Relaxed surfaces of Tl2Mn2O7 (Fd-3m)

Miller indices refer to the conventional cell with roughly a = 9.9 Å. A slab's termination, or an adsorbate's site, needn't be the most stable one. Unless it was free, the lattice is the bulk crystal's, which may come from another functional.

A (111) slab with O2H added as an adsorbate (HMn8O30Tl8, net moment 20.3 μB), relaxed in RPBE with the first 26 atoms held:
47
Lattice="7.1532 0 0 -3.5766 6.1949 0 0 0 24.6211" pbc="T T F"
O 4.011 0.251 6.029
O 6.718 0.251 6.029
O 5.365 2.595 6.029
O 1.788 3.097 6.035
Mn 5.365 1.032 6.755
Tl 1.788 1.13 7.046
Tl 0.084 4.081 7.046
Tl 3.492 4.081 7.046
O -1.788 5.162 7.615
O -0.349 1.863 8.071
O 3.926 1.863 8.071
O 1.788 5.566 8.071
O 1.788 1.465 9.482
O 0.375 3.914 9.482
O 3.202 3.914 9.482
Mn 0 2.065 9.906
Mn 3.577 2.065 9.906
Tl -1.788 5.162 9.906
Mn 1.788 5.162 9.906
O 3.951 0.216 10.33
O 6.779 0.216 10.33
O 5.365 2.665 10.33
O 0.375 2.281 11.791
O 3.202 2.281 11.791
O 1.788 4.73 11.791
O -1.788 5.162 12.097
Tl 7.089 0.042 12.677
Tl 3.644 0.023 12.78
Mn 1.758 3.118 12.767
Tl -1.758 3.069 12.916
O 5.409 0.994 13.703
O 0.35 3.917 13.846
O 1.692 1.415 13.875
O 3.222 3.991 13.857
O -1.799 3.572 15.447
O -0.403 6.006 15.411
Mn 1.815 1.015 15.612
Mn 3.474 4.096 15.641
Mn -0.025 4.192 15.726
O -3.042 5.935 15.89
O 3.088 2.342 16.131
O 1.817 4.667 16.133
Tl 5.323 1.015 16.318
O 0.469 2.352 16.313
H 0.701 2.544 17.258
O -0.434 4.533 17.677
O 0.101 3.749 18.553

A (111) slab with O2H added as an adsorbate (HMn8O30Tl8, net moment 20.3 μB), relaxed in RPBE with the first 32 atoms held:
47
Lattice="7.1532 0 0 -3.5766 6.1949 0 0 0 24.6211" pbc="T T F"
Tl 5.365 1.032 5.856
O 0.475 2.339 5.952
O 3.102 2.339 5.952
O 1.788 4.614 5.952
Mn 1.788 1.1 6.432
O -1.788 3.599 6.369
Mn 0.058 4.096 6.432
Mn 3.519 4.096 6.432
O -3.142 5.944 6.369
O -0.434 5.944 6.369
O 1.788 1.39 8.231
O 0.309 3.951 8.231
O 3.267 3.951 8.231
O 5.365 1.032 8.455
Tl 0 0 9.294
Tl 3.577 0 9.294
Tl -1.788 3.097 9.294
Mn 1.788 3.097 9.294
O -1.788 5.162 10.025
O 0.375 2.281 10.33
O 3.202 2.281 10.33
O 1.788 4.73 10.33
O 3.951 0.216 11.791
O 6.779 0.216 11.791
O 5.365 2.665 11.791
Mn 0 2.065 12.215
Mn 3.577 2.065 12.215
Tl -1.788 5.162 12.215
Mn 1.788 5.162 12.215
O 1.788 1.465 12.639
O 0.375 3.914 12.639
O 3.202 3.914 12.639
O 1.787 5.572 14.022
O -0.327 1.866 14.078
O 3.905 1.87 14.081
O -1.786 5.116 14.495
Tl 0.098 4.071 15.028
Tl 3.477 4.079 15.032
Tl 1.781 1.065 15.218
Mn 5.364 0.996 15.365
O 6.711 0.145 16.069
O 4.025 0.155 16.072
O 5.378 2.502 16.123
O 1.787 3.157 16.132
H 1.789 2.6 17.681
O 1.79 0.744 17.894
O 1.788 1.948 18.472

A (111) slab with O2H added as an adsorbate (HMn8O30Tl8, net moment 22.2 μB), relaxed in RPBE with the first 26 atoms held:
47
Lattice="7.1532 0 0 -3.5766 6.1949 0 0 0 24.6211" pbc="T T F"
O 4.011 0.251 6.029
O 6.718 0.251 6.029
O 5.365 2.595 6.029
O 1.788 3.097 6.035
Mn 5.365 1.032 6.755
Tl 1.788 1.13 7.046
Tl 0.084 4.081 7.046
Tl 3.492 4.081 7.046
O -1.788 5.162 7.615
O -0.349 1.863 8.071
O 3.926 1.863 8.071
O 1.788 5.566 8.071
O 1.788 1.465 9.482
O 0.375 3.914 9.482
O 3.202 3.914 9.482
Mn 0 2.065 9.906
Mn 3.577 2.065 9.906
Tl -1.788 5.162 9.906
Mn 1.788 5.162 9.906
O 3.951 0.216 10.33
O 6.779 0.216 10.33
O 5.365 2.665 10.33
O 0.375 2.281 11.791
O 3.202 2.281 11.791
O 1.788 4.73 11.791
O -1.788 5.162 12.097
Tl 7.082 0.018 12.733
Tl 5.345 3.025 12.739
Mn 1.786 3.096 12.747
Tl 3.598 0.012 12.944
O 5.41 1.054 13.732
O 1.737 1.408 13.83
O 0.299 3.898 13.832
O 3.273 3.954 13.854
O -0.408 5.961 15.452
Mn 1.767 1.105 15.614
Mn 0.045 4.08 15.616
Mn 3.51 4.088 15.655
O -1.79 3.59 15.771
O -3.147 5.947 15.781
O 0.452 2.326 16.113
O 3.097 2.317 16.11
O 1.768 4.629 16.104
Tl 5.425 1.033 16.262
O 5.093 0.947 18.534
H 3.768 2.174 19.071
O 4.75 2.187 19.094
